Relaxed structures: F-43m ZnTe(100) on I4/mmm Sr3Ti2O7(001)

4 cells of ZnTe(100) on 5 of Sr3Ti2O7(001), with [01-1] along [2-10]; the film is strained by +1.2% and +1.2% in the plane and −1.4% along its normal. The learned potential PET-MAD placed the film on the substrate, for up to three pairs of terminations. DFT then relaxed up to 6 Å on each side of the interface, with the rest of the substrate held and the rest of the film rigid, and the same atoms of each slab alone.

The interface (70 O, 30 Sr, 24 Te, 20 Ti and 24 Zn atoms), relaxed in r2SCAN+rVV10:
168
Lattice="3.896 7.7921 0 -7.7921 3.896 0 0 0 50.4" pbc="T T F"
O -3.9 3.893 7.139
O -0.004 3.893 7.139
O -3.9 7.789 7.139
O -0.004 7.789 7.139
O 3.892 7.789 7.139
Sr -1.94 1.952 7.339
Sr -5.836 5.848 7.339
Sr -1.94 5.848 7.339
Sr 1.956 5.848 7.339
Sr -1.94 9.744 7.339
Ti -7.787 3.898 9.048
Ti -3.891 3.898 9.048
Ti 0.005 3.898 9.048
Ti -3.891 7.794 9.048
Ti 0.005 7.794 9.048
O -0.001 1.946 9.087
O -5.845 3.894 9.087
O -1.949 3.894 9.087
O 1.947 3.894 9.087
O -3.897 5.842 9.087
O -0.001 5.842 9.087
O -1.949 7.79 9.087
O 1.947 7.79 9.087
O -3.897 9.738 9.087
O -0.001 9.738 9.087
Sr -1.943 1.949 11.07
O -3.898 3.894 11.055
O -0.002 3.894 11.055
Sr -5.839 5.845 11.07
Sr -1.943 5.845 11.07
Sr 1.953 5.845 11.07
O -3.898 7.79 11.055
O -0.002 7.79 11.055
O 3.894 7.79 11.055
Sr -1.943 9.741 11.07
Ti 0 0 13.024
O -3.896 1.948 12.995
O 0 1.948 12.995
O -5.844 3.896 12.995
Ti -3.896 3.896 13.024
O -1.948 3.896 12.995
Ti 0 3.896 13.024
O 1.948 3.896 12.995
O -3.896 5.844 12.995
O 0 5.844 12.995
Ti -3.896 7.792 13.024
O -1.948 7.792 12.995
Ti 0 7.792 13.024
O 1.948 7.792 12.995
O -3.896 9.74 12.995
Sr -1.948 1.948 14.793
Sr -5.844 5.844 14.793
Sr -1.948 5.844 14.793
Sr 1.948 5.844 14.793
Sr -1.948 9.74 14.793
O 0 0 14.981
O -3.896 3.896 14.981
O 0 3.896 14.981
O -3.896 7.792 14.981
O 0 7.792 14.981
O -1.948 1.948 17.268
O -5.844 5.844 17.268
O -1.948 5.844 17.268
O 1.948 5.844 17.268
O -1.948 9.74 17.268
Sr 0 0 17.456
Sr -3.896 3.896 17.456
Sr 0 3.896 17.456
Sr -3.896 7.792 17.456
Sr 0 7.792 17.456
Ti -1.948 1.948 19.224
Ti -5.844 5.844 19.224
Ti -1.948 5.844 19.224
Ti 1.948 5.844 19.224
Ti -1.948 9.74 19.224
O -3.896 1.948 19.254
O 0 1.948 19.254
O -5.844 3.896 19.254
O -1.948 3.896 19.254
O 1.948 3.896 19.254
O -3.896 5.844 19.254
O 0 5.844 19.254
O -1.948 7.792 19.254
O 1.948 7.792 19.254
O -3.896 9.74 19.254
Sr -0.031 0.015 21.2
O -1.992 1.974 21.166
Sr -3.898 3.897 21.21
Sr 0.026 3.883 21.2
O -5.798 5.818 21.165
O 1.948 5.844 21.168
Sr -3.945 7.798 21.204
Sr 0.045 7.788 21.205
O -1.95 5.876 21.252
O -1.944 9.708 21.252
O 0.001 1.948 23.043
O -5.837 7.802 23.073
O 1.942 7.782 23.075
O -3.913 1.957 23.201
Ti -1.95 1.952 23.188
O -5.844 3.88 23.197
O -1.946 3.913 23.197
Ti -5.851 5.844 23.186
O -3.878 5.835 23.198
Ti -1.949 5.842 23.153
O -0.026 5.84 23.206
Ti 1.943 5.845 23.224
O -3.869 9.743 23.203
Ti -1.955 9.746 23.152
O -1.947 7.792 23.302
Sr -0.053 0.062 24.958
O -1.856 1.841 25.013
Sr 0.046 3.832 24.96
Sr -3.903 3.901 25.029
O -5.929 5.952 25.012
Sr -3.945 7.769 24.99
Sr 0.042 7.819 24.991
O 1.951 5.844 25.059
O -2.003 5.78 25.313
O -1.894 9.804 25.314
Zn -1.596 5.465 27.164
Zn -2.306 10.118 27.164
Te -2.02 3.034 28.037
Te -5.784 4.758 28.039
Te 0.076 7.092 28.222
Te -3.981 8.493 28.221
Zn -0.006 1.947 29.522
Zn -3.902 3.895 29.693
Zn 1.943 5.843 29.675
Zn -1.954 7.791 29.774
Te 0.956 3.864 31.122
Te 2.928 7.823 31.122
Te -2.935 5.825 31.209
Te -0.973 9.757 31.209
Zn -0.98 4.869 32.667
Zn -4.876 6.817 32.667
Zn 0.968 8.765 32.667
Zn -2.928 10.713 32.667
Te -1.954 2.921 34.167
Te -5.85 4.869 34.167
Te -0.006 6.817 34.167
Te -3.902 8.765 34.167
Zn -0.006 1.947 35.668
Zn -3.902 3.895 35.668
Zn 1.942 5.843 35.668
Zn -1.954 7.791 35.668
Te 0.968 3.895 37.168
Te -2.928 5.843 37.168
Te 2.916 7.791 37.168
Te -0.98 9.739 37.168
Zn -0.98 4.869 38.668
Zn -4.876 6.817 38.668
Zn 0.968 8.765 38.668
Zn -2.928 10.713 38.668
Te -1.962 2.912 40.168
Te -5.847 4.883 40.168
Te -0.003 6.831 40.168
Te -3.91 8.756 40.168
Zn -0.009 1.95 41.688
Zn -3.903 3.898 41.686
Zn 1.941 5.846 41.686
Zn -1.957 7.794 41.688
Te 0.726 4.019 43.257
Te -2.702 5.732 43.26
Zn -4.886 6.821 43.305
Te 3.142 7.68 43.26
Zn 0.958 8.769 43.305
Te -1.222 9.863 43.257

The strained slab of F-43m ZnTe(100) alone (24 Te and 24 Zn atoms), relaxed in r2SCAN+rVV10:
48
Lattice="3.896 7.7921 0 -7.7921 3.896 0 0 0 28.8" pbc="T T F"
Zn -0.981 4.873 6.746
Zn -2.929 10.717 6.745
Te -2.075 2.683 6.804
Te -5.73 5.113 6.803
Te 0.114 7.061 6.804
Te -4.023 8.528 6.803
Zn -0.007 1.949 8.37
Zn -3.903 3.897 8.369
Zn 1.941 5.845 8.37
Zn -1.955 7.793 8.37
Te 0.955 3.903 9.897
Te -2.917 5.838 9.897
Te 2.927 7.787 9.897
Te -0.993 9.747 9.897
Zn -0.982 4.869 11.397
Zn -4.878 6.817 11.397
Zn 0.966 8.765 11.397
Zn -2.93 10.713 11.397
Te -1.956 2.921 12.897
Te -5.852 4.869 12.897
Te -0.008 6.817 12.897
Te -3.904 8.765 12.897
Zn -0.008 1.947 14.397
Zn -3.904 3.895 14.397
Zn 1.94 5.843 14.397
Zn -1.956 7.791 14.397
Te 0.966 3.895 15.897
Te -2.93 5.843 15.897
Te 2.914 7.791 15.897
Te -0.982 9.739 15.897
Zn -0.982 4.869 17.397
Zn -4.878 6.817 17.397
Zn 0.966 8.765 17.397
Zn -2.93 10.713 17.397
Te -1.964 2.911 18.898
Te -5.849 4.882 18.898
Te -0.005 6.83 18.898
Te -3.912 8.755 18.898
Zn -0.011 1.949 20.417
Zn -3.905 3.897 20.416
Zn 1.939 5.845 20.416
Zn -1.959 7.793 20.417
Te 0.724 4.018 21.986
Te -2.704 5.731 21.99
Zn -4.888 6.821 22.035
Te 3.14 7.679 21.99
Zn 0.956 8.768 22.035
Te -1.224 9.863 21.986

The interface (70 O, 30 Sr, 24 Te, 20 Ti and 24 Zn atoms), relaxed in r2SCAN+rVV10:
168
Lattice="3.896 7.7921 0 -7.7921 3.896 0 0 0 53.76" pbc="T T F"
O -3.9 3.893 7.223
O -0.004 3.893 7.223
O -3.9 7.789 7.223
O -0.004 7.789 7.223
O 3.892 7.789 7.223
Sr -1.94 1.952 7.424
Sr -5.836 5.848 7.424
Sr -1.94 5.848 7.424
Sr 1.956 5.848 7.424
Sr -1.94 9.744 7.424
Ti -7.787 3.898 9.132
Ti -3.891 3.898 9.132
Ti 0.005 3.898 9.132
Ti -3.891 7.794 9.132
Ti 0.005 7.794 9.132
O -0.001 1.946 9.172
O -5.845 3.894 9.172
O -1.949 3.894 9.172
O 1.947 3.894 9.172
O -3.897 5.842 9.172
O -0.001 5.842 9.172
O -1.949 7.79 9.172
O 1.947 7.79 9.172
O -3.897 9.738 9.172
O -0.001 9.738 9.172
O -3.898 3.894 11.14
O -0.002 3.894 11.14
O -3.898 7.79 11.14
O -0.002 7.79 11.14
O 3.894 7.79 11.14
Sr -1.943 1.949 11.155
Sr -5.839 5.845 11.155
Sr -1.943 5.845 11.155
Sr 1.953 5.845 11.155
Sr -1.943 9.741 11.155
Ti 0 0 13.109
O -3.896 1.948 13.08
O 0 1.948 13.08
O -5.844 3.896 13.08
Ti -3.896 3.896 13.109
O -1.948 3.896 13.08
Ti 0 3.896 13.109
O 1.948 3.896 13.08
O -3.896 5.844 13.08
O 0 5.844 13.08
Ti -3.896 7.792 13.109
O -1.948 7.792 13.08
Ti 0 7.792 13.109
O 1.948 7.792 13.08
O -3.896 9.74 13.08
Sr -1.948 1.948 14.877
Sr -5.844 5.844 14.877
Sr -1.948 5.844 14.877
Sr 1.948 5.844 14.877
Sr -1.948 9.74 14.877
O 0 0 15.066
O -3.896 3.896 15.066
O 0 3.896 15.066
O -3.896 7.792 15.066
O 0 7.792 15.066
O -1.948 1.948 17.352
O -5.844 5.844 17.352
O -1.948 5.844 17.352
O 1.948 5.844 17.352
O -1.948 9.74 17.352
Sr 0 0 17.541
Sr -3.896 3.896 17.541
Sr 0 3.896 17.541
Sr -3.896 7.792 17.541
Sr 0 7.792 17.541
O -3.896 1.948 19.338
Ti -1.948 1.948 19.309
O 0 1.948 19.338
O -5.844 3.896 19.338
O -1.948 3.896 19.338
O 1.948 3.896 19.338
Ti -5.844 5.844 19.309
O -3.896 5.844 19.338
Ti -1.948 5.844 19.309
O 0 5.844 19.338
Ti 1.948 5.844 19.309
O -1.948 7.792 19.338
O 1.948 7.792 19.338
O -3.896 9.74 19.338
Ti -1.948 9.74 19.309
O -1.954 1.919 21.275
Sr -7.77 3.925 21.279
Sr -3.9 3.897 21.285
Sr -0.03 3.875 21.281
O -5.84 5.854 21.276
O -1.942 5.855 21.273
O 1.957 5.866 21.317
Sr -3.877 7.766 21.283
Sr -0.029 7.822 21.279
O -1.971 9.744 21.28
O -0.01 1.95 23.212
O -5.851 3.901 23.247
O -1.952 3.903 23.205
Ti 1.94 5.852 23.204
O -1.967 7.797 23.232
O -0.008 9.734 23.228
Ti -1.95 1.959 23.301
O 1.948 3.915 23.253
O -3.903 5.848 23.268
Ti -1.958 5.844 23.3
Ti -5.853 5.853 23.301
O 0.016 5.856 23.263
O 1.945 7.781 23.33
Ti -1.967 9.746 23.296
O -3.915 9.753 23.293
Sr -3.902 3.86 25.028
Sr -0.009 3.91 25.043
Sr -0.058 7.833 25.016
Sr 0.012 0.035 25.055
Sr -3.903 7.78 25.066
O -1.947 2.024 25.177
O -1.912 5.847 25.171
O -5.92 5.867 25.176
O -1.929 9.726 25.189
O 1.95 5.744 25.321
Te 1.783 6.405 27.533
Te -3.978 5.465 28
Zn 0.732 7.579 29.698
Zn 3.021 6.389 29.788
Zn -2.606 4.49 29.873
Zn -5.578 5.878 29.877
Te -3.103 2.184 31.026
Te -7.036 4.122 31.119
Te -1.096 6.181 31.144
Te -5.055 8.062 31.21
Zn -1.176 1.286 32.633
Zn -5.035 3.153 32.618
Zn 0.766 5.129 32.677
Zn -3.07 7.097 32.66
Te -0.177 3.19 34.147
Te -4.073 5.138 34.147
Te 1.771 7.086 34.147
Te -2.125 9.034 34.147
Zn -2.125 4.164 35.648
Zn -6.021 6.112 35.648
Zn -0.177 8.06 35.648
Zn -4.073 10.008 35.648
Te -3.099 2.216 37.148
Te -6.995 4.164 37.148
Te -1.151 6.112 37.148
Te -5.047 8.06 37.148
Zn -1.151 1.242 38.648
Zn -5.047 3.19 38.648
Zn 0.797 5.138 38.648
Zn -3.099 7.086 38.648
Te -0.177 3.19 40.148
Te -4.073 5.138 40.148
Te 1.771 7.086 40.148
Te -2.125 9.034 40.148
Zn -2.144 4.174 41.639
Zn -6.002 6.1 41.639
Zn -0.158 8.048 41.639
Zn -4.092 10.018 41.639
Te -3.103 2.218 43.156
Te -6.998 4.165 43.159
Te -1.154 6.113 43.159
Te -5.051 8.062 43.156
Zn -0.893 1.769 44.521
Zn -5.313 2.663 44.524
Zn 0.531 4.611 44.524
Zn -2.841 7.613 44.521
Te -0.192 3.195 46.44
Te -2.14 9.039 46.44

The strained slab of F-43m ZnTe(100) alone (24 Te and 24 Zn atoms), relaxed in r2SCAN+rVV10:
48
Lattice="3.896 7.7921 0 -7.7921 3.896 0 0 0 32" pbc="T T F"
Te -4.21 5.245 6.69
Te 1.634 7.194 6.69
Zn -2.785 4.551 8.604
Zn -5.621 5.967 8.603
Zn 3.058 6.498 8.604
Zn 0.223 7.916 8.604
Te -3.229 2.336 9.986
Te -7.127 4.284 9.986
Te -1.282 6.232 9.986
Te -5.177 8.179 9.985
Zn -1.274 1.377 11.504
Zn -5.189 3.286 11.502
Zn 0.655 5.234 11.502
Zn -3.222 7.221 11.504
Te -0.309 3.306 13
Te -4.205 5.254 13
Te 1.639 7.202 13
Te -2.257 9.15 13
Zn -2.257 4.28 14.501
Zn -6.153 6.228 14.501
Zn -0.309 8.176 14.501
Zn -4.205 10.124 14.501
Te -3.231 2.332 16.001
Te -7.127 4.28 16.001
Te -1.283 6.228 16.001
Te -5.179 8.176 16.001
Zn -1.283 1.358 17.501
Zn -5.179 3.306 17.501
Zn 0.665 5.254 17.501
Zn -3.231 7.202 17.501
Te -0.309 3.306 19.001
Te -4.205 5.254 19.001
Te 1.639 7.202 19.001
Te -2.257 9.15 19.001
Zn -2.276 4.29 20.492
Zn -6.134 6.216 20.492
Zn -0.29 8.164 20.492
Zn -4.224 10.134 20.492
Te -3.235 2.333 22.009
Te -7.13 4.281 22.012
Te -1.286 6.229 22.012
Te -5.183 8.177 22.009
Zn -1.025 1.884 23.374
Zn -5.445 2.779 23.377
Zn 0.4 4.727 23.377
Zn -2.973 7.729 23.374
Te -0.324 3.311 25.293
Te -2.272 9.155 25.293
